Relaxed structures from a DFT study of Mo(NH2)(PF3)3 adsorbed on Mo/N-terminated β-Mo2N(001)

They can include metastable forms and reference structures, such as a clean host or a free molecule. Learned potentials proposed many of the starting structures, and made any amorphous part.

A slab (F9H2Mo109N55P3), relaxed in rev-vdW-DF2 with the first 108 atoms held:
178
Lattice="12.7318 0 0 0 12.7318 0 0 0 27.5" pbc="T T F"
Mo 2.132 0 6
Mo 6.376 0 6
Mo 10.62 0 6
Mo 2.132 4.244 6
Mo 6.376 4.244 6
Mo 10.62 4.244 6
Mo 2.132 8.488 6
Mo 6.376 8.488 6
Mo 10.62 8.488 6
N 0.01 0 6.094
N 4.254 0 6.094
N 8.498 0 6.094
N 0.01 4.244 6.094
N 4.254 4.244 6.094
N 8.498 4.244 6.094
N 0.01 8.488 6.094
N 4.254 8.488 6.094
N 8.498 8.488 6.094
Mo 0.01 2.122 6.189
Mo 4.254 2.122 6.189
Mo 8.498 2.122 6.189
Mo 0.01 6.366 6.189
Mo 4.254 6.366 6.189
Mo 8.498 6.366 6.189
Mo 0.01 10.61 6.189
Mo 4.254 10.61 6.189
Mo 8.498 10.61 6.189
Mo 2.132 2.122 7.997
Mo 6.376 2.122 7.997
Mo 10.62 2.122 7.997
Mo 2.132 6.366 7.997
Mo 6.376 6.366 7.997
Mo 10.62 6.366 7.997
Mo 2.132 10.61 7.997
Mo 6.376 10.61 7.997
Mo 10.62 10.61 7.997
N 2.132 0 8.091
N 6.376 0 8.091
N 10.62 0 8.091
N 2.132 4.244 8.091
N 6.376 4.244 8.091
N 10.62 4.244 8.091
N 2.132 8.488 8.091
N 6.376 8.488 8.091
N 10.62 8.488 8.091
Mo 0.01 0 8.185
Mo 4.254 0 8.185
Mo 8.498 0 8.185
Mo 0.01 4.244 8.185
Mo 4.254 4.244 8.185
Mo 8.498 4.244 8.185
Mo 0.01 8.488 8.185
Mo 4.254 8.488 8.185
Mo 8.498 8.488 8.185
Mo 0.01 2.122 9.993
Mo 4.254 2.122 9.993
Mo 8.498 2.122 9.993
Mo 0.01 6.366 9.993
Mo 4.254 6.366 9.993
Mo 8.498 6.366 9.993
Mo 0.01 10.61 9.993
Mo 4.254 10.61 9.993
Mo 8.498 10.61 9.993
N 2.132 2.122 10.088
N 6.376 2.122 10.088
N 10.62 2.122 10.088
N 2.132 6.366 10.088
N 6.376 6.366 10.088
N 10.62 6.366 10.088
N 2.132 10.61 10.088
N 6.376 10.61 10.088
N 10.62 10.61 10.088
Mo 2.132 0 10.182
Mo 6.376 0 10.182
Mo 10.62 0 10.182
Mo 2.132 4.244 10.182
Mo 6.376 4.244 10.182
Mo 10.62 4.244 10.182
Mo 2.132 8.488 10.182
Mo 6.376 8.488 10.182
Mo 10.62 8.488 10.182
Mo 0.01 0 11.99
Mo 4.254 0 11.99
Mo 8.498 0 11.99
Mo 0.01 4.244 11.99
Mo 4.254 4.244 11.99
Mo 8.498 4.244 11.99
Mo 0.01 8.488 11.99
Mo 4.254 8.488 11.99
Mo 8.498 8.488 11.99
N 0.01 2.122 12.084
N 4.254 2.122 12.084
N 8.498 2.122 12.084
N 0.01 6.366 12.084
N 4.254 6.366 12.084
N 8.498 6.366 12.084
N 0.01 10.61 12.084
N 4.254 10.61 12.084
N 8.498 10.61 12.084
Mo 2.132 2.122 12.178
Mo 6.376 2.122 12.178
Mo 10.62 2.122 12.178
Mo 2.132 6.366 12.178
Mo 6.376 6.366 12.178
Mo 10.62 6.366 12.178
Mo 2.132 10.61 12.178
Mo 6.376 10.61 12.178
Mo 10.62 10.61 12.178
N 0.007 4.249 14.044
N 4.26 4.249 14.041
Mo 2.142 4.296 14.049
N 4.253 8.488 14.049
N 0.007 12.727 14.044
Mo 2.142 12.68 14.049
N 4.26 12.726 14.041
N 8.495 0.004 14.066
N 8.494 4.24 14.066
N 0.007 8.488 14.063
Mo 6.38 8.488 14.142
N 8.498 8.488 14.059
Mo 6.358 0.004 14.17
Mo 10.635 0.005 14.17
Mo 4.298 2.122 14.236
Mo 12.679 2.122 14.245
Mo 6.358 4.24 14.17
Mo 10.635 4.239 14.17
Mo 2.126 8.488 14.153
Mo 10.621 8.488 14.151
Mo 8.519 2.122 14.265
Mo 0.02 6.352 14.274
Mo 4.25 6.376 14.255
Mo 8.492 6.366 14.264
Mo 0.019 10.624 14.274
Mo 4.25 10.6 14.255
Mo 8.492 10.61 14.264
Mo 2.171 2.122 15.873
Mo 10.56 2.122 15.96
Mo 2.129 6.372 15.952
Mo 6.37 6.372 15.976
Mo 10.614 6.366 15.968
Mo 4.251 8.488 16.042
Mo 2.129 10.604 15.952
Mo 6.37 10.604 15.976
Mo 10.614 10.61 15.968
Mo 4.269 0.03 16.083
Mo 0.004 0.067 16.082
Mo 6.331 2.122 16.08
Mo 0.004 4.177 16.082
Mo 4.269 4.214 16.083
N 2.123 4.293 16.138
Mo 8.51 4.28 16.058
Mo 0.014 8.488 16.057
Mo 8.512 8.488 16.058
N 2.123 12.683 16.138
Mo 8.51 12.696 16.058
N 10.615 0.005 16.339
N 10.615 4.239 16.339
N 6.402 4.279 16.318
N 2.137 8.488 16.326
N 6.377 8.488 16.305
N 10.627 8.488 16.318
N 6.402 12.697 16.318
Mo 3.88 2.122 18.034
F 0.401 0.848 18.195
N 6.081 2.122 18.182
F 0.398 3.398 18.191
P 1.627 2.122 18.459
H 6.474 1.295 18.64
H 6.474 2.948 18.641
F 3.024 5.254 19.158
F 3.022 11.724 19.16
P 3.907 0.298 19.456
P 3.906 3.946 19.456
F 5.294 4.712 19.723
F 5.295 12.261 19.72
F 1.133 2.126 19.983
F 3.486 0.4 20.985
F 3.48 3.845 20.984

A slab (F9H2Mo109N55P3), relaxed in rev-vdW-DF2 with the first 108 atoms held:
178
Lattice="12.7318 0 0 0 12.7318 0 0 0 27.5" pbc="T T F"
Mo 2.132 0 6
Mo 6.376 0 6
Mo 10.62 0 6
Mo 2.132 4.244 6
Mo 6.376 4.244 6
Mo 10.62 4.244 6
Mo 2.132 8.488 6
Mo 6.376 8.488 6
Mo 10.62 8.488 6
N 0.01 0 6.094
N 4.254 0 6.094
N 8.498 0 6.094
N 0.01 4.244 6.094
N 4.254 4.244 6.094
N 8.498 4.244 6.094
N 0.01 8.488 6.094
N 4.254 8.488 6.094
N 8.498 8.488 6.094
Mo 0.01 2.122 6.189
Mo 4.254 2.122 6.189
Mo 8.498 2.122 6.189
Mo 0.01 6.366 6.189
Mo 4.254 6.366 6.189
Mo 8.498 6.366 6.189
Mo 0.01 10.61 6.189
Mo 4.254 10.61 6.189
Mo 8.498 10.61 6.189
Mo 2.132 2.122 7.997
Mo 6.376 2.122 7.997
Mo 10.62 2.122 7.997
Mo 2.132 6.366 7.997
Mo 6.376 6.366 7.997
Mo 10.62 6.366 7.997
Mo 2.132 10.61 7.997
Mo 6.376 10.61 7.997
Mo 10.62 10.61 7.997
N 2.132 0 8.091
N 6.376 0 8.091
N 10.62 0 8.091
N 2.132 4.244 8.091
N 6.376 4.244 8.091
N 10.62 4.244 8.091
N 2.132 8.488 8.091
N 6.376 8.488 8.091
N 10.62 8.488 8.091
Mo 0.01 0 8.185
Mo 4.254 0 8.185
Mo 8.498 0 8.185
Mo 0.01 4.244 8.185
Mo 4.254 4.244 8.185
Mo 8.498 4.244 8.185
Mo 0.01 8.488 8.185
Mo 4.254 8.488 8.185
Mo 8.498 8.488 8.185
Mo 0.01 2.122 9.993
Mo 4.254 2.122 9.993
Mo 8.498 2.122 9.993
Mo 0.01 6.366 9.993
Mo 4.254 6.366 9.993
Mo 8.498 6.366 9.993
Mo 0.01 10.61 9.993
Mo 4.254 10.61 9.993
Mo 8.498 10.61 9.993
N 2.132 2.122 10.088
N 6.376 2.122 10.088
N 10.62 2.122 10.088
N 2.132 6.366 10.088
N 6.376 6.366 10.088
N 10.62 6.366 10.088
N 2.132 10.61 10.088
N 6.376 10.61 10.088
N 10.62 10.61 10.088
Mo 2.132 0 10.182
Mo 6.376 0 10.182
Mo 10.62 0 10.182
Mo 2.132 4.244 10.182
Mo 6.376 4.244 10.182
Mo 10.62 4.244 10.182
Mo 2.132 8.488 10.182
Mo 6.376 8.488 10.182
Mo 10.62 8.488 10.182
Mo 0.01 0 11.99
Mo 4.254 0 11.99
Mo 8.498 0 11.99
Mo 0.01 4.244 11.99
Mo 4.254 4.244 11.99
Mo 8.498 4.244 11.99
Mo 0.01 8.488 11.99
Mo 4.254 8.488 11.99
Mo 8.498 8.488 11.99
N 0.01 2.122 12.084
N 4.254 2.122 12.084
N 8.498 2.122 12.084
N 0.01 6.366 12.084
N 4.254 6.366 12.084
N 8.498 6.366 12.084
N 0.01 10.61 12.084
N 4.254 10.61 12.084
N 8.498 10.61 12.084
Mo 2.132 2.122 12.178
Mo 6.376 2.122 12.178
Mo 10.62 2.122 12.178
Mo 2.132 6.366 12.178
Mo 6.376 6.366 12.178
Mo 10.62 6.366 12.178
Mo 2.132 10.61 12.178
Mo 6.376 10.61 12.178
Mo 10.62 10.61 12.178
N 4.254 8.467 14.015
N 4.254 12.725 14.022
N 0.012 -0.001 14.06
N 8.496 0 14.059
N 0.011 4.248 14.06
N 4.254 4.236 14.054
N 8.497 4.248 14.06
Mo 10.62 4.244 14.148
N 0.007 8.494 14.056
Mo 2.145 8.47 14.097
Mo 6.363 8.469 14.095
N 8.501 8.494 14.055
Mo 2.158 12.73 14.146
Mo 6.35 12.73 14.144
Mo 2.13 4.251 14.153
Mo 6.378 4.252 14.153
Mo 10.62 8.505 14.166
Mo 10.62 12.72 14.16
Mo 0.027 2.121 14.265
Mo 4.254 2.115 14.272
Mo 8.481 2.121 14.265
Mo 0.037 6.37 14.268
Mo 4.254 6.36 14.258
Mo 8.471 6.37 14.268
Mo 4.253 10.617 14.252
Mo 8.54 10.615 14.251
Mo 12.7 10.615 14.251
Mo 2.119 2.124 15.964
Mo 6.389 2.124 15.964
Mo 10.62 2.13 15.96
Mo 4.254 4.232 16.041
Mo 2.14 6.379 15.978
Mo 6.368 6.38 15.979
Mo 10.62 6.361 15.954
Mo 2.192 10.599 16.026
Mo 6.316 10.6 16.025
Mo 10.62 10.612 15.969
Mo 8.518 0.009 16.058
Mo 12.722 0.009 16.058
Mo 0.014 4.241 16.057
Mo 8.493 4.241 16.057
Mo 8.527 8.489 16.052
Mo 12.714 8.489 16.052
Mo 4.253 8.601 16.077
N 2.099 8.463 16.212
N 6.409 8.463 16.209
Mo 4.253 12.689 16.152
N 2.104 0.025 16.273
N 6.402 0.025 16.271
N 10.62 0 16.341
N 2.135 4.247 16.325
N 6.372 4.247 16.325
N 10.62 4.247 16.31
N 10.62 8.492 16.35
Mo 4.259 10.406 18.113
N 4.255 12.648 18.251
H 3.429 0.315 18.703
H 5.082 0.317 18.701
F 3.062 7.158 18.726
F 5.463 7.158 18.718
P 4.263 8.252 18.916
F 1.026 9.525 19.037
F 7.494 9.529 19.032
F 1.389 11.904 19.237
F 7.13 11.908 19.231
P 2.254 10.538 19.273
P 6.264 10.541 19.269
F 4.268 8.083 20.504
F 2.206 10.408 20.864
F 6.316 10.413 20.86

A slab (F9H2Mo109N55P3), relaxed in rev-vdW-DF2 with the first 108 atoms held:
178
Lattice="12.7318 0 0 0 12.7318 0 0 0 27.5" pbc="T T F"
Mo 2.132 0 6
Mo 6.376 0 6
Mo 10.62 0 6
Mo 2.132 4.244 6
Mo 6.376 4.244 6
Mo 10.62 4.244 6
Mo 2.132 8.488 6
Mo 6.376 8.488 6
Mo 10.62 8.488 6
N 0.01 0 6.094
N 4.254 0 6.094
N 8.498 0 6.094
N 0.01 4.244 6.094
N 4.254 4.244 6.094
N 8.498 4.244 6.094
N 0.01 8.488 6.094
N 4.254 8.488 6.094
N 8.498 8.488 6.094
Mo 0.01 2.122 6.189
Mo 4.254 2.122 6.189
Mo 8.498 2.122 6.189
Mo 0.01 6.366 6.189
Mo 4.254 6.366 6.189
Mo 8.498 6.366 6.189
Mo 0.01 10.61 6.189
Mo 4.254 10.61 6.189
Mo 8.498 10.61 6.189
Mo 2.132 2.122 7.997
Mo 6.376 2.122 7.997
Mo 10.62 2.122 7.997
Mo 2.132 6.366 7.997
Mo 6.376 6.366 7.997
Mo 10.62 6.366 7.997
Mo 2.132 10.61 7.997
Mo 6.376 10.61 7.997
Mo 10.62 10.61 7.997
N 2.132 0 8.091
N 6.376 0 8.091
N 10.62 0 8.091
N 2.132 4.244 8.091
N 6.376 4.244 8.091
N 10.62 4.244 8.091
N 2.132 8.488 8.091
N 6.376 8.488 8.091
N 10.62 8.488 8.091
Mo 0.01 0 8.185
Mo 4.254 0 8.185
Mo 8.498 0 8.185
Mo 0.01 4.244 8.185
Mo 4.254 4.244 8.185
Mo 8.498 4.244 8.185
Mo 0.01 8.488 8.185
Mo 4.254 8.488 8.185
Mo 8.498 8.488 8.185
Mo 0.01 2.122 9.993
Mo 4.254 2.122 9.993
Mo 8.498 2.122 9.993
Mo 0.01 6.366 9.993
Mo 4.254 6.366 9.993
Mo 8.498 6.366 9.993
Mo 0.01 10.61 9.993
Mo 4.254 10.61 9.993
Mo 8.498 10.61 9.993
N 2.132 2.122 10.088
N 6.376 2.122 10.088
N 10.62 2.122 10.088
N 2.132 6.366 10.088
N 6.376 6.366 10.088
N 10.62 6.366 10.088
N 2.132 10.61 10.088
N 6.376 10.61 10.088
N 10.62 10.61 10.088
Mo 2.132 0 10.182
Mo 6.376 0 10.182
Mo 10.62 0 10.182
Mo 2.132 4.244 10.182
Mo 6.376 4.244 10.182
Mo 10.62 4.244 10.182
Mo 2.132 8.488 10.182
Mo 6.376 8.488 10.182
Mo 10.62 8.488 10.182
Mo 0.01 0 11.99
Mo 4.254 0 11.99
Mo 8.498 0 11.99
Mo 0.01 4.244 11.99
Mo 4.254 4.244 11.99
Mo 8.498 4.244 11.99
Mo 0.01 8.488 11.99
Mo 4.254 8.488 11.99
Mo 8.498 8.488 11.99
N 0.01 2.122 12.084
N 4.254 2.122 12.084
N 8.498 2.122 12.084
N 0.01 6.366 12.084
N 4.254 6.366 12.084
N 8.498 6.366 12.084
N 0.01 10.61 12.084
N 4.254 10.61 12.084
N 8.498 10.61 12.084
Mo 2.132 2.122 12.178
Mo 6.376 2.122 12.178
Mo 10.62 2.122 12.178
Mo 2.132 6.366 12.178
Mo 6.376 6.366 12.178
Mo 10.62 6.366 12.178
Mo 2.132 10.61 12.178
Mo 6.376 10.61 12.178
Mo 10.62 10.61 12.178
Mo 6.377 0.019 14.022
N 4.251 8.489 14.045
N 8.503 8.485 14.039
N 0.01 0.001 14.073
N 4.255 0.001 14.06
N 8.491 0.001 14.053
N 0.009 4.245 14.063
Mo 2.133 4.235 14.149
N 4.253 4.241 14.054
N 8.498 4.244 14.056
Mo 6.377 4.259 14.137
Mo 6.379 8.446 14.054
N 0.009 8.492 14.073
Mo 10.617 4.24 14.15
Mo 2.138 8.501 14.166
Mo 10.6 8.493 14.172
Mo 2.145 12.723 14.171
Mo 10.613 12.725 14.16
Mo 0.012 2.128 14.263
Mo 4.252 2.117 14.272
Mo 8.507 2.118 14.27
Mo 4.27 6.369 14.262
Mo 8.484 6.382 14.274
Mo 12.73 6.37 14.259
Mo 0.011 10.611 14.271
Mo 4.206 10.615 14.253
Mo 8.537 10.614 14.261
Mo 6.374 10.595 15.918
Mo 2.133 2.125 15.972
Mo 6.367 2.127 16.017
Mo 10.626 2.131 15.967
Mo 4.239 4.269 16.047
Mo 8.514 4.27 16.047
Mo 2.123 6.36 15.959
Mo 6.364 6.36 15.962
Mo 10.629 6.367 15.97
Mo 4.223 8.487 16.043
Mo 2.112 10.609 15.978
Mo 10.652 10.613 15.972
Mo 0.022 0.02 16.063
Mo 8.599 0.011 16.07
Mo 0.009 4.273 16.061
Mo 0.015 8.465 16.068
Mo 8.491 8.538 16.08
Mo 4.19 12.719 16.08
N 6.384 12.699 16.086
N 6.356 8.459 16.158
N 2.13 4.242 16.321
N 10.621 4.244 16.325
N 6.377 4.262 16.29
N 2.121 8.487 16.34
N 10.621 8.492 16.329
N 2.111 0.001 16.372
N 10.669 0.005 16.359
N 6.35 1.858 18.139
Mo 6.507 12.354 18.148
F 8.058 9.087 18.256
H 5.493 2.202 18.582
H 7.135 2.334 18.594
P 6.755 10.169 18.735
F 5.621 9.011 18.762
F 9.681 11.791 19.324
F 3.497 11.369 19.42
F 9.068 1.377 19.501
P 8.359 12.667 19.495
P 4.75 12.331 19.649
F 3.916 0.946 19.9
F 7.171 9.871 20.256
F 8.295 12.526 21.075
F 4.943 11.96 21.181
